Relaxed point defects in Ga2Se3 (Cc)

Each is one defect in a periodic cell, named by the atoms that it adds and removes. Nearby atoms may have rearranged, and its site needn't be the most stable one. Unless it was free, the lattice is the bulk crystal's, which may come from another functional.

One Se vacancy (Ga20Se29, charge +2), relaxed in r2SCAN:
49
Lattice="8.8447 0 -6.3776 7.9769 5.9131 6.316 7.9769 -5.9131 6.316" pbc="T T T"
Se 9.121 0.899 -3.924
Ga 7.791 -1.113 -3.174
Se 11.275 1.011 -0.979
Se 4.543 1.036 -0.87
Se 14.802 -0.917 -0.762
Se 14.66 3.025 -0.75
Se 11.281 -2.83 -0.747
Se 8.07 -0.947 -0.735
Ga 13.65 -2.955 -0.117
Ga 13.43 1 -0.057
Ga 6.694 0.938 0.041
Ga 10.278 2.89 -0.034
Se 13.623 4.913 2.233
Se 13.452 -2.968 2.347
Se 10.175 -0.987 2.251
Se 3.501 -0.948 2.272
Se 7.049 0.871 2.446
Se 13.745 0.928 2.38
Se 16.979 2.815 2.407
Se 10.244 2.909 2.416
Se 6.858 -3.05 2.468
Ga 12.321 -0.9 3.147
Ga 12.608 2.987 3.118
Ga 19.298 3.074 3.135
Ga 9.203 -2.905 3.193
Ga 5.665 -1.025 3.173
Ga 5.965 2.912 3.197
Ga 15.496 -3.552 3.339
Ga 19.892 -0.872 3.326
Se 15.885 0.996 5.446
Se 22.596 0.986 5.406
Se 9.136 0.976 5.471
Se 15.84 -2.877 5.601
Se 12.685 -0.889 5.564
Se 19.36 -0.886 5.623
Se 12.539 3.061 5.572
Se 9.304 4.994 5.583
Se 9.153 -2.855 5.67
Ga 11.332 1.038 6.227
Ga 7.959 -4.918 6.284
Ga 11.535 -2.919 6.293
Ga 18.033 1.106 6.336
Ga 8.182 2.943 6.324
Ga 14.883 2.932 6.327
Se 14.849 -1.075 8.526
Se 11.73 1.112 8.686
Se 11.512 -3.002 8.786
Se 18.34 0.964 8.77
Ga 17.003 -0.98 9.448

One Se vacancy (Ga20Se29, charge -2), relaxed in r2SCAN:
49
Lattice="8.8447 0 -6.3776 7.9769 5.9131 6.316 7.9769 -5.9131 6.316" pbc="T T T"
Se 9.094 0.902 -3.921
Ga 7.834 -1.021 -3.231
Se 4.63 1.021 -0.887
Se 11.279 1.029 -0.851
Se 11.269 -2.911 -0.773
Se 8.086 -0.945 -0.773
Se 14.775 -0.971 -0.733
Se 14.682 2.965 -0.747
Ga 16.796 -4.978 0.015
Ga 13.581 -3 0.034
Ga 6.812 1.047 -0.027
Ga 13.452 0.968 -0.026
Ga 10.293 3.008 -0.017
Se 13.642 4.837 2.198
Se 10.138 -0.989 2.321
Se 13.466 -3.078 2.426
Se 3.47 -0.9 2.386
Se 7.025 0.905 2.446
Se 13.729 0.868 2.417
Se 17.007 2.81 2.42
Se 6.868 -3.011 2.467
Se 10.259 2.897 2.45
Ga 18.609 -0.82 2.84
Ga 16.12 -2.485 2.881
Ga 12.341 -1.068 3.112
Ga 12.623 2.953 3.139
Ga 19.398 2.969 3.068
Ga 9.212 -2.941 3.219
Ga 5.662 -0.99 3.186
Ga 5.813 2.921 3.157
Se 22.623 1.033 5.396
Se 19.377 -0.914 5.516
Se 9.217 0.962 5.508
Se 15.895 0.972 5.504
Se 15.969 -2.909 5.561
Se 12.656 -0.948 5.558
Se 12.586 3.038 5.582
Se 9.308 4.942 5.603
Se 9.194 -2.951 5.687
Ga 18.105 0.954 6.312
Ga 14.938 2.951 6.317
Ga 11.583 -3.013 6.403
Ga 11.403 1.018 6.37
Ga 8.191 2.89 6.351
Se 14.804 -1.036 8.65
Se 11.778 1.04 8.738
Se 11.476 -2.972 8.795
Se 18.317 0.921 8.778
Ga 16.987 -1.024 9.479

One Se vacancy (Ga20Se29, charge +1, atomic moments summing to 0.7 μB), loosely relaxed in r2SCAN:
49
Lattice="8.8447 0 -6.3776 7.9769 5.9131 6.316 7.9769 -5.9131 6.316" pbc="T T T"
Se 8.875 1.01 -3.8
Ga 7.811 -1.14 -3.184
Se 4.943 1.093 -1.158
Se 11.237 1.065 -0.964
Se 11.237 -2.851 -0.821
Se 14.786 -0.917 -0.755
Se 14.649 2.972 -0.814
Se 8.154 -1.052 -0.74
Ga 13.575 -2.918 -0.157
Ga 13.389 0.997 -0.064
Ga 10.31 3.017 -0.057
Ga 16.776 -4.89 0.02
Ga 6.94 0.875 0.138
Se 13.248 -2.879 2.241
Se 13.664 4.916 2.168
Se 10.076 -0.939 2.267
Se 3.439 -0.84 2.348
Se 13.671 0.989 2.369
Se 16.964 2.785 2.379
Se 10.173 2.954 2.428
Se 6.838 -3.075 2.474
Se 7.12 0.754 2.522
Ga 19.295 3.061 3.049
Ga 12.244 -0.829 3.105
Ga 5.902 2.726 3.122
Ga 12.542 3.069 3.09
Ga 9.175 -2.889 3.213
Ga 5.615 -1.075 3.182
Ga 14.909 -3.837 3.628
Ga 20.908 -0.814 3.562
Se 15.857 0.945 5.449
Se 9.128 0.996 5.433
Se 22.602 1.046 5.391
Se 12.685 -0.861 5.499
Se 12.536 3.098 5.535
Se 9.264 5.02 5.625
Se 9.261 -2.916 5.691
Se 15.861 -2.909 5.702
Se 19.408 -0.853 5.671
Ga 11.319 1.061 6.22
Ga 11.685 -2.97 6.252
Ga 18.041 1.035 6.279
Ga 8.16 2.938 6.312
Ga 14.869 2.885 6.318
Se 14.723 -1.118 8.632
Se 11.741 1.218 8.583
Se 11.561 -3.051 8.679
Se 18.263 0.984 8.762
Ga 16.939 -0.934 9.481

One Se vacancy (Ga20Se29, charge -1, atomic moments summing to 0.7 μB), relaxed in r2SCAN:
49
Lattice="8.8447 0 -6.3776 7.9769 5.9131 6.316 7.9769 -5.9131 6.316" pbc="T T T"
Se 9.12 0.909 -3.93
Ga 7.793 -0.998 -3.217
Se 4.594 1.03 -0.919
Se 11.275 1.027 -0.867
Se 8.075 -0.93 -0.767
Se 14.788 -0.925 -0.764
Se 11.301 -2.896 -0.734
Se 14.664 3.013 -0.749
Ga 16.801 -4.955 -0.013
Ga 13.649 -2.971 0.008
Ga 6.766 1.035 -0.05
Ga 13.451 1.002 -0.037
Ga 10.29 2.978 0.014
Se 13.592 4.885 2.238
Se 3.485 -0.998 2.334
Se 10.206 -1.032 2.292
Se 13.717 -2.95 2.428
Se 7.002 0.93 2.414
Se 13.735 0.909 2.408
Se 16.972 2.851 2.421
Se 6.867 -3.015 2.46
Se 10.255 2.89 2.464
Ga 16.277 -2.605 3.025
Ga 18.639 -1.054 2.978
Ga 12.397 -1.036 3.129
Ga 19.356 2.937 3.112
Ga 9.22 -2.951 3.207
Ga 5.668 -0.986 3.168
Ga 5.821 2.96 3.163
Ga 12.617 2.966 3.16
Se 9.173 0.988 5.449
Se 22.624 1.029 5.385
Se 19.353 -0.931 5.487
Se 15.904 0.997 5.481
Se 15.954 -2.883 5.577
Se 12.662 -0.935 5.577
Se 12.557 3.021 5.612
Se 9.307 4.96 5.598
Se 9.182 -2.921 5.672
Ga 11.342 0.995 6.344
Ga 18.099 0.981 6.308
Ga 8.175 2.912 6.344
Ga 14.919 2.958 6.317
Ga 11.564 -2.998 6.369
Se 14.817 -1.01 8.635
Se 11.461 -3.021 8.781
Se 11.54 0.879 8.755
Se 18.343 0.925 8.763
Ga 16.999 -1.016 9.475

One Ga vacancy (Ga19Se30, charge -3), relaxed in r2SCAN:
49
Lattice="8.8447 0 -6.3776 7.9769 5.9131 6.316 7.9769 -5.9131 6.316" pbc="T T T"
Se 9.084 0.91 -4.029
Ga 7.846 -0.915 -3.236
Se 11.287 1.06 -0.947
Se 8.02 -0.932 -0.751
Se 4.544 1.023 -0.824
Se 14.685 3.023 -0.761
Se 11.156 -2.809 -0.722
Se 14.734 -0.943 -0.73
Ga 13.58 -3.086 -0.091
Ga 13.455 1.022 -0.068
Ga 6.72 1.005 -0.008
Ga 10.274 2.972 -0.024
Se 10.264 -1.031 2.231
Se 13.62 4.886 2.245
Se 3.515 -1.045 2.308
Se 16.963 -1.025 2.345
Se 13.634 -2.975 2.409
Se 6.982 0.897 2.443
Se 13.73 0.936 2.383
Se 10.265 2.883 2.426
Se 16.98 2.907 2.38
Se 6.924 -3.026 2.492
Ga 16.027 -3.07 3.104
Ga 12.419 -1.006 3.136
Ga 19.158 -1 3.138
Ga 5.669 -1.047 3.219
Ga 5.868 2.972 3.177
Ga 12.611 2.985 3.152
Ga 19.31 2.954 3.161
Ga 9.299 -2.914 3.289
Se 22.513 1.042 5.318
Se 9.116 0.926 5.517
Se 15.86 1.017 5.452
Se 9.162 -3.022 5.632
Se 15.89 -2.894 5.586
Se 12.695 -0.903 5.573
Se 19.42 -0.903 5.589
Se 12.528 3.01 5.61
Se 9.235 5.01 5.591
Ga 11.439 -2.922 6.238
Ga 11.302 0.977 6.331
Ga 18.048 1.026 6.304
Ga 8.272 2.994 6.268
Ga 14.888 2.957 6.36
Se 14.891 -1.079 8.54
Se 11.509 -2.991 8.734
Se 18.32 0.914 8.723
Se 11.66 0.927 8.776
Ga 17.016 -1.023 9.572

One Ga vacancy (Ga19Se30, charge -2, atomic moments summing to 0.6 μB), relaxed in r2SCAN:
49
Lattice="8.8447 0 -6.3776 7.9769 5.9131 6.316 7.9769 -5.9131 6.316" pbc="T T T"
Se 8.814 0.925 -4.293
Ga 7.766 -0.949 -3.244
Se 11.288 1.035 -0.973
Se 8.04 -0.93 -0.775
Se 14.757 -0.944 -0.765
Se 4.562 1.034 -0.846
Se 14.697 3 -0.77
Se 11.295 -2.913 -0.734
Se 14.9 -4.867 -0.548
Ga 13.454 1.006 -0.083
Ga 13.649 -3.031 0.026
Ga 6.729 1.001 -0.008
Ga 10.305 2.938 -0.018
Se 10.247 -1.024 2.187
Se 3.477 -1.017 2.301
Se 16.923 -1.026 2.31
Se 13.533 4.867 2.274
Se 6.983 0.912 2.442
Se 13.722 0.948 2.372
Se 10.222 2.858 2.42
Se 16.961 2.916 2.37
Se 6.912 -3.009 2.488
Se 13.568 -2.961 2.479
Ga 15.97 -3.034 3.111
Ga 12.377 -0.952 3.135
Ga 19.114 -1.022 3.113
Ga 19.288 2.968 3.128
Ga 5.651 -1.021 3.174
Ga 5.843 2.977 3.164
Ga 12.558 2.954 3.168
Ga 9.302 -2.892 3.279
Se 15.899 1.035 5.427
Se 9.16 0.905 5.548
Se 9.211 -2.956 5.623
Se 15.93 -2.915 5.574
Se 12.741 -0.882 5.564
Se 19.421 -0.926 5.56
Se 12.533 3.022 5.632
Se 9.277 4.99 5.573
Ga 11.48 -2.906 6.237
Ga 11.354 0.98 6.33
Ga 18.062 0.988 6.325
Ga 14.896 2.948 6.349
Ga 8.287 2.982 6.251
Se 14.854 -1.052 8.56
Se 11.481 -3.006 8.726
Se 18.311 0.915 8.737
Se 11.612 0.922 8.79
Ga 16.994 -1.027 9.557

One interstitial Se atom (Ga20Se31, charge -2), loosely relaxed in r2SCAN:
51
Lattice="8.8447 0 -6.3776 7.9769 5.9131 6.316 7.9769 -5.9131 6.316" pbc="T T T"
Se 9.222 0.946 -3.878
Ga 7.846 -0.977 -3.281
Se 4.538 1.021 -0.884
Se 11.234 1.095 -0.858
Se 11.34 -2.923 -0.785
Se 8.046 -0.974 -0.843
Se 14.684 3.135 -0.809
Se 14.686 -0.598 -0.639
Ga 13.827 -2.977 -0.528
Ga 6.713 0.948 -0.042
Ga 10.231 3.01 -0.007
Ga 13.372 1.211 0.067
Se 17.03 -1.144 2.079
Se 13.67 -2.946 2.245
Se 13.624 4.794 2.233
Se 10.319 -1.042 2.34
Se 3.321 -0.878 2.33
Se 17 2.93 2.282
Se 6.992 0.832 2.394
Se 13.693 1.015 2.476
Se 10.211 2.862 2.455
Ga 9.625 -3.143 3.109
Ga 15.931 -2.973 3.082
Ga 12.513 -1.025 3.135
Ga 19.111 -1.028 3.131
Ga 5.982 2.951 3.133
Ga 19.338 2.997 3.105
Ga 5.448 -0.868 3.327
Ga 12.535 2.985 3.26
Se 6.107 -3.07 3.634
Se 16.047 0.921 4.711
Se 9.171 1.011 5.41
Se 9.185 -2.92 5.533
Se 15.85 -2.917 5.558
Se 12.701 -0.938 5.61
Se 19.296 -0.882 5.558
Se 9.401 4.996 5.568
Se 12.55 3.02 5.709
Ga 14.974 2.728 5.813
Se 22.559 0.654 6.017
Ga 8.202 2.99 6.244
Ga 11.522 -2.967 6.35
Ga 11.326 0.959 6.32
Ga 17.83 1.11 6.349
Ga 8.025 -4.939 6.355
Se 16.003 1.996 7.821
Se 14.943 -1.001 8.604
Se 11.571 -3.005 8.791
Se 18.827 0.711 8.778
Se 11.582 0.891 8.75
Ga 17.157 -0.933 9.434

One interstitial Se atom (Ga20Se31, charge -1, atomic moments summing to 0.7 μB), loosely relaxed in r2SCAN:
51
Lattice="8.8447 0 -6.3776 7.9769 5.9131 6.316 7.9769 -5.9131 6.316" pbc="T T T"
Se 9.219 0.952 -3.896
Ga 7.845 -0.982 -3.303
Se 4.567 0.984 -0.958
Se 8.127 -0.942 -0.855
Se 11.35 -2.919 -0.781
Se 11.301 1.057 -0.839
Se 14.71 3.158 -0.807
Se 14.729 -0.571 -0.611
Ga 13.805 -2.938 -0.281
Ga 6.721 0.936 -0.055
Ga 10.25 2.956 -0.016
Ga 13.426 1.244 0.108
Se 16.984 -1.122 2.086
Se 10.313 -1.02 2.246
Se 13.636 -2.953 2.301
Se 3.275 -0.856 2.327
Se 16.992 2.893 2.307
Se 13.596 4.854 2.275
Se 6.971 0.826 2.394
Se 10.232 2.884 2.441
Se 13.729 1.03 2.526
Ga 9.531 -3.09 2.973
Ga 19.12 -1.065 3.015
Ga 15.938 -2.976 3.087
Ga 12.485 -0.987 3.12
Ga 5.936 2.933 3.126
Ga 19.35 2.995 3.087
Ga 5.392 -0.789 3.347
Ga 12.561 3.008 3.276
Se 5.983 -3.005 3.783
Se 16.157 0.896 4.999
Se 9.205 -2.951 5.438
Se 19.472 -1.027 5.445
Se 9.212 1.024 5.388
Se 9.41 4.998 5.532
Se 15.88 -2.924 5.563
Se 12.691 -0.954 5.574
Se 12.646 2.988 5.714
Ga 15.103 2.8 5.929
Se 22.562 0.66 6.01
Ga 18.209 0.922 6.149
Ga 8.03 -4.943 6.336
Ga 11.536 -3.011 6.267
Ga 11.358 0.963 6.316
Ga 8.223 2.977 6.253
Se 15.456 2.171 8.193
Se 14.865 -1.029 8.568
Se 18.617 0.75 8.585
Se 11.544 -3.06 8.718
Se 11.6 0.881 8.741
Ga 17.057 -0.977 9.409

One interstitial Se atom (Ga20Se31, charge -3, atomic moments summing to 0.7 μB), loosely relaxed in r2SCAN:
51
Lattice="8.8447 0 -6.3776 7.9769 5.9131 6.316 7.9769 -5.9131 6.316" pbc="T T T"
Se 9.218 0.949 -3.878
Ga 7.855 -0.983 -3.281
Se 8.056 -0.997 -0.852
Se 4.548 1.039 -0.921
Se 11.227 1.108 -0.857
Se 11.31 -2.926 -0.783
Se 14.668 3.192 -0.8
Se 14.71 -0.541 -0.638
Ga 13.851 -3.001 -0.541
Ga 6.718 0.942 -0.032
Ga 13.377 1.236 0.037
Ga 10.236 3.032 -0.011
Se 17.046 -1.157 2.066
Se 13.63 4.793 2.235
Se 13.68 -2.93 2.263
Se 3.335 -0.859 2.331
Se 17.011 2.929 2.283
Se 10.312 -1.061 2.354
Se 6.996 0.84 2.425
Se 13.66 1.013 2.452
Se 10.215 2.866 2.452
Ga 9.617 -3.171 3.108
Ga 15.928 -2.965 3.093
Ga 12.511 -1.034 3.144
Ga 19.12 -1.025 3.132
Ga 19.337 3.025 3.132
Ga 5.993 2.954 3.151
Ga 12.534 2.986 3.262
Ga 5.454 -0.852 3.36
Se 6.129 -3.057 3.602
Se 15.985 0.869 4.686
Se 9.169 1.012 5.395
Se 9.177 -2.942 5.536
Se 15.86 -2.903 5.561
Se 12.693 -0.93 5.624
Se 19.305 -0.872 5.551
Se 9.426 4.967 5.576
Se 12.547 3.017 5.706
Ga 14.977 2.7 5.784
Se 22.591 0.585 5.99
Ga 8.182 2.982 6.242
Ga 11.517 -2.971 6.34
Ga 11.315 0.963 6.335
Ga 17.782 1.113 6.332
Ga 8.03 -4.977 6.351
Se 15.961 2.004 7.827
Se 14.954 -1.002 8.608
Se 11.585 -3 8.783
Se 18.834 0.705 8.819
Se 11.575 0.911 8.767
Ga 17.166 -0.928 9.448

One interstitial Ga atom (Ga21Se30, charge +3), loosely relaxed in r2SCAN:
51
Lattice="8.8447 0 -6.3776 7.9769 5.9131 6.316 7.9769 -5.9131 6.316" pbc="T T T"
Se 9.132 0.916 -3.937
Ga 7.776 -1.015 -3.219
Se 11.299 0.999 -0.953
Se 4.553 1.003 -0.94
Se 11.28 -2.858 -0.765
Se 8.09 -0.948 -0.772
Se 14.839 -0.904 -0.817
Se 14.685 3.055 -0.758
Ga 6.725 0.985 -0.08
Ga 13.45 1.02 -0.058
Ga 10.292 2.914 -0.061
Ga 13.604 -2.839 -0.041
Se 3.518 -0.997 2.153
Se 10.238 -1.011 2.225
Se 16.979 -1.017 2.178
Se 13.59 4.917 2.216
Se 13.621 -3.041 2.378
Se 6.951 -2.94 2.378
Se 13.778 0.927 2.362
Se 7.046 0.955 2.384
Se 10.221 2.855 2.395
Se 16.977 2.878 2.392
Ga 15.977 -2.929 3.098
Ga 19.094 -1.106 3.145
Ga 12.423 -0.994 3.067
Ga 12.609 2.962 3.059
Ga 19.287 3.111 3.126
Ga 9.392 -2.969 3.169
Ga 5.601 -0.87 3.165
Ga 5.832 2.914 3.203
Se 15.889 0.929 5.402
Se 9.163 0.966 5.445
Se 12.727 -0.942 5.517
Se 19.436 -0.944 5.54
Se 12.546 3.046 5.521
Se 9.187 -2.859 5.592
Se 15.916 -2.903 5.556
Se 22.617 0.954 5.556
Se 9.366 4.963 5.553
Ga 11.391 0.992 6.108
Ga 14.906 2.909 6.125
Ga 18.078 0.986 6.216
Ga 8.14 -4.916 6.336
Ga 11.578 -2.973 6.278
Ga 8.205 2.921 6.316
Se 14.906 -1.008 8.518
Se 11.51 -3.035 8.736
Se 11.527 0.945 8.672
Se 18.451 0.927 8.66
Ga 17.182 -0.98 9.443
Ga 13.841 0.923 9.528

One interstitial Ga atom (Ga21Se30, charge +1), relaxed in r2SCAN:
51
Lattice="8.8447 0 -6.3776 7.9769 5.9131 6.316 7.9769 -5.9131 6.316" pbc="T T T"
Se 8.967 0.922 -4.025
Ga 7.682 -1.068 -3.248
Ga 10.532 -0.549 -2.185
Se 4.503 0.995 -0.907
Se 11.526 1.353 -0.868
Se 11.327 -2.95 -0.798
Se 7.919 -0.939 -0.783
Se 14.803 -0.939 -0.788
Se 14.737 3.075 -0.765
Ga 13.676 -2.992 -0.035
Ga 6.648 1.004 -0.009
Ga 13.669 1.048 0.058
Ga 10.212 3.093 0.062
Se 3.565 -1.141 2.191
Se 10.228 -1.023 2.163
Se 16.945 -1.026 2.204
Se 13.508 4.825 2.18
Se 13.58 -3.063 2.404
Se 7.01 0.919 2.414
Se 16.975 2.847 2.353
Se 6.88 -3.052 2.455
Se 13.754 0.887 2.47
Se 10.17 2.85 2.462
Ga 19.358 2.796 3.048
Ga 9.247 -2.931 3.126
Ga 15.924 -2.918 3.12
Ga 19.103 -1.066 3.092
Ga 5.72 -1.016 3.148
Ga 12.368 -1.047 3.099
Ga 12.547 2.922 3.153
Ga 5.868 2.965 3.156
Se 22.58 0.996 5.338
Se 9.148 0.993 5.409
Se 15.86 1.021 5.398
Se 12.676 -0.966 5.532
Se 19.367 -0.877 5.543
Se 9.158 -2.855 5.572
Se 15.885 -2.916 5.569
Se 12.485 2.986 5.599
Se 9.347 5.028 5.558
Ga 7.948 -4.893 6.206
Ga 11.514 -2.979 6.296
Ga 11.319 0.931 6.253
Ga 18.007 1.005 6.297
Ga 14.834 2.909 6.328
Ga 8.238 2.969 6.284
Se 14.829 -1.023 8.559
Se 11.481 -3.074 8.748
Se 11.649 0.803 8.692
Se 18.344 0.922 8.718
Ga 16.99 -0.993 9.451

One interstitial Ga atom (Ga21Se30, charge +2, atomic moments summing to 0.7 μB), relaxed in r2SCAN:
51
Lattice="8.8447 0 -6.3776 7.9769 5.9131 6.316 7.9769 -5.9131 6.316" pbc="T T T"
Se 9.179 0.924 -3.932
Ga 7.784 -0.988 -3.259
Se 4.546 1.019 -0.929
Se 11.305 1.001 -0.949
Se 11.273 -2.864 -0.76
Se 8.094 -0.922 -0.819
Se 14.817 -0.913 -0.819
Se 14.678 3.043 -0.785
Ga 6.726 0.987 -0.085
Ga 13.457 1.017 -0.052
Ga 10.296 2.916 -0.057
Ga 13.604 -2.859 -0.021
Se 3.505 -1.009 2.182
Se 10.281 -0.989 2.225
Se 16.946 -1.03 2.175
Se 13.585 4.914 2.204
Se 7.001 -2.816 2.336
Se 13.599 -3.023 2.405
Se 7.048 0.924 2.368
Se 13.807 0.937 2.369
Se 10.262 2.842 2.396
Se 16.966 2.889 2.378
Ga 15.968 -2.955 3.09
Ga 9.384 -2.934 3.144
Ga 19.071 -1.089 3.115
Ga 12.45 -0.97 3.104
Ga 5.623 -0.89 3.136
Ga 12.634 2.964 3.088
Ga 19.283 3.073 3.123
Ga 5.86 2.875 3.169
Se 9.163 0.999 5.399
Se 15.883 0.961 5.408
Se 15.921 -2.909 5.542
Se 19.417 -0.942 5.519
Se 12.55 3.045 5.549
Se 9.336 4.98 5.541
Se 9.185 -2.861 5.575
Se 12.715 -0.916 5.556
Se 22.579 0.93 5.701
Ga 14.922 2.953 6.147
Ga 11.361 1.008 6.168
Ga 18.072 0.987 6.224
Ga 8.102 -4.901 6.347
Ga 11.564 -2.958 6.29
Ga 8.193 2.93 6.303
Se 14.953 -1.174 8.436
Se 11.507 -3.032 8.742
Se 11.474 0.933 8.684
Se 18.406 0.917 8.667
Ga 17.149 -1.028 9.427
Ga 13.939 0.881 9.539

Se in place of one Ga atom (Ga19Se31, charge +3), loosely relaxed in r2SCAN:
50
Lattice="8.8447 0 -6.3776 7.9769 5.9131 6.316 7.9769 -5.9131 6.316" pbc="T T T"
Se 9.112 0.947 -3.951
Ga 7.743 -0.981 -3.116
Se 4.56 1.025 -0.897
Se 11.144 1.06 -0.932
Se 14.689 -0.935 -0.782
Se 14.607 3.021 -0.781
Se 11.255 -2.851 -0.742
Se 8.056 -0.831 -0.698
Ga 13.604 -2.991 -0.067
Ga 13.324 0.988 -0.068
Ga 6.657 1.012 0.113
Ga 10.25 2.975 0.074
Ga 16.898 2.959 0.085
Se 17.318 -0.502 1.565
Se 10.3 -1.104 2.193
Se 3.438 -0.968 2.231
Se 13.617 4.876 2.201
Se 13.531 -3.115 2.436
Se 13.8 0.883 2.351
Se 6.868 -3.052 2.465
Se 7.011 0.802 2.52
Se 10.358 2.794 2.514
Se 16.956 2.936 2.509
Ga 19.267 -0.801 2.957
Ga 9.231 -2.984 3.134
Se 15.863 -3.043 3.072
Ga 19.358 3.012 3.133
Ga 5.582 -1.061 3.166
Ga 12.406 -0.94 3.162
Ga 5.823 2.788 3.173
Ga 12.725 2.938 3.159
Se 19.253 -0.908 5.428
Se 15.828 1.074 5.414
Se 22.542 0.915 5.494
Se 9.145 -2.936 5.564
Se 12.653 -0.941 5.584
Se 12.522 3.086 5.594
Se 9.25 4.9 5.562
Se 9.143 0.773 6.002
Se 15.721 -2.618 6.121
Ga 7.943 -4.939 6.229
Ga 18.014 1.038 6.237
Ga 11.493 -2.995 6.317
Ga 14.891 3.012 6.346
Ga 11.559 1.046 6.461
Se 15.058 -1.387 8.225
Se 18.364 0.896 8.68
Se 11.454 -2.965 8.764
Se 11.902 1.045 8.851
Ga 17.186 -1.089 9.429

Se in place of one Ga atom (Ga19Se31, charge +1), loosely relaxed in r2SCAN:
50
Lattice="8.8447 0 -6.3776 7.9769 5.9131 6.316 7.9769 -5.9131 6.316" pbc="T T T"
Se 9.492 0.745 -3.946
Ga 7.887 -1.014 -3.181
Se 4.555 1.035 -0.866
Se 11.213 1.065 -0.913
Se 11.237 -2.847 -0.777
Se 14.728 -0.903 -0.756
Se 14.639 3.075 -0.803
Se 8.076 -0.884 -0.727
Ga 13.403 1.046 -0.075
Ga 16.846 -4.91 -0.025
Ga 13.559 -2.914 0.038
Ga 6.707 1.015 0.03
Ga 10.306 2.987 0.061
Se 3.49 -1.083 2.22
Se 13.702 4.952 2.232
Se 17.01 -1.107 2.277
Se 10.032 -0.932 2.282
Se 13.277 -2.945 2.427
Se 13.721 0.931 2.356
Se 16.97 2.836 2.4
Se 6.824 -3.107 2.479
Se 6.984 0.82 2.461
Se 10.356 2.901 2.493
Se 16.069 -3.109 3.1
Ga 12.228 -0.896 3.076
Ga 19.325 2.928 3.108
Ga 9.176 -2.924 3.165
Ga 5.618 -1.083 3.192
Ga 19.232 -1.015 3.176
Ga 5.879 2.854 3.152
Ga 12.727 3.027 3.159
Se 15.873 1.047 5.415
Se 12.63 -0.878 5.513
Se 9.249 4.968 5.512
Se 9.172 -2.883 5.619
Se 19.409 -0.887 5.602
Se 9.128 0.953 5.558
Se 22.602 1.045 5.562
Se 12.551 3.063 5.601
Se 15.846 -2.691 5.862
Ga 11.536 -2.925 6.29
Ga 11.343 1.032 6.313
Ga 18.046 1.056 6.275
Ga 8.146 2.935 6.323
Ga 14.894 2.973 6.345
Se 14.991 -1.31 8.243
Se 18.336 0.96 8.717
Se 11.51 -3.027 8.753
Se 11.663 0.906 8.763
Ga 17.079 -1.017 9.4

Se in place of one Ga atom (Ga19Se31, charge +4, atomic moments summing to 0.6 μB), loosely relaxed in r2SCAN:
50
Lattice="8.8447 0 -6.3776 7.9769 5.9131 6.316 7.9769 -5.9131 6.316" pbc="T T T"
Se 9.112 0.94 -3.97
Ga 7.755 -0.982 -3.106
Se 11.156 1.076 -0.967
Se 4.559 1.012 -0.886
Se 14.69 -0.948 -0.786
Se 14.592 3.022 -0.779
Se 11.259 -2.841 -0.738
Se 8.078 -0.822 -0.687
Ga 13.342 0.974 -0.063
Ga 13.604 -2.996 -0.042
Ga 6.662 1.015 0.119
Ga 16.884 2.944 0.084
Ga 10.235 2.985 0.077
Se 17.312 -0.496 1.556
Se 10.316 -1.102 2.181
Se 3.436 -0.969 2.224
Se 13.613 4.916 2.237
Se 13.793 0.891 2.351
Se 6.869 -3.064 2.473
Se 13.532 -3.121 2.457
Se 7.011 0.808 2.525
Se 10.351 2.779 2.509
Se 16.953 2.911 2.524
Ga 19.264 -0.802 2.958
Se 15.869 -3.053 3.071
Ga 9.235 -2.977 3.129
Ga 12.714 2.95 3.149
Ga 19.363 3.003 3.135
Ga 5.586 -1.063 3.162
Ga 12.413 -0.942 3.177
Ga 5.813 2.791 3.171
Se 19.262 -0.905 5.432
Se 15.845 1.108 5.356
Se 22.534 0.91 5.487
Se 9.147 -2.928 5.562
Se 12.67 -0.94 5.598
Se 12.527 3.089 5.59
Se 9.239 4.891 5.56
Se 9.146 0.766 6.001
Se 15.716 -2.611 6.105
Ga 7.945 -4.94 6.216
Ga 18.03 1.04 6.243
Ga 11.491 -2.999 6.318
Ga 14.886 3.022 6.357
Ga 11.565 1.045 6.463
Se 15.047 -1.379 8.215
Se 18.343 0.889 8.675
Se 11.436 -2.973 8.775
Se 11.903 1.04 8.856
Ga 17.169 -1.104 9.425

Se in place of one Ga atom (Ga19Se31, charge +2, atomic moments summing to 0.7 μB), loosely relaxed in r2SCAN:
50
Lattice="8.8447 0 -6.3776 7.9769 5.9131 6.316 7.9769 -5.9131 6.316" pbc="T T T"
Se 9.328 0.825 -3.905
Ga 7.817 -1.001 -3.153
Se 4.552 1.01 -0.893
Se 11.183 1.045 -0.912
Se 14.704 -0.92 -0.792
Se 14.616 3.03 -0.777
Se 11.277 -2.858 -0.741
Se 8.058 -0.871 -0.718
Ga 16.815 -4.965 -0.056
Ga 13.359 1.005 -0.062
Ga 13.62 -2.964 -0.002
Ga 10.267 2.984 0.018
Ga 6.68 1.003 0.054
Ga 16.901 2.943 0.085
Se 17.272 -0.566 1.601
Se 3.463 -1.01 2.232
Se 13.643 4.946 2.246
Se 10.138 -0.971 2.288
Se 13.376 -3.008 2.426
Se 13.752 0.936 2.365
Se 6.859 -3.062 2.463
Se 7.006 0.853 2.488
Se 10.32 2.863 2.474
Se 16.954 2.856 2.502
Ga 19.251 -0.836 2.959
Ga 9.222 -2.966 3.136
Ga 12.325 -0.904 3.103
Ga 12.685 3.003 3.134
Ga 19.35 2.983 3.139
Ga 5.617 -1.042 3.153
Ga 5.845 2.868 3.155
Se 15.945 -3.204 3.26
Se 19.291 -0.896 5.425
Se 15.839 1.057 5.415
Se 12.663 -0.937 5.54
Se 22.587 0.968 5.509
Se 9.172 -2.98 5.578
Se 12.5 3.067 5.587
Se 9.253 4.883 5.551
Se 15.794 -2.719 5.856
Se 9.118 0.733 6.041
Ga 18.024 1.041 6.246
Ga 11.524 -2.986 6.306
Ga 14.873 2.99 6.335
Ga 11.547 1.007 6.444
Se 14.971 -1.28 8.294
Se 18.347 0.91 8.688
Se 11.463 -2.981 8.762
Se 11.879 1.021 8.842
Ga 17.071 -1.042 9.413
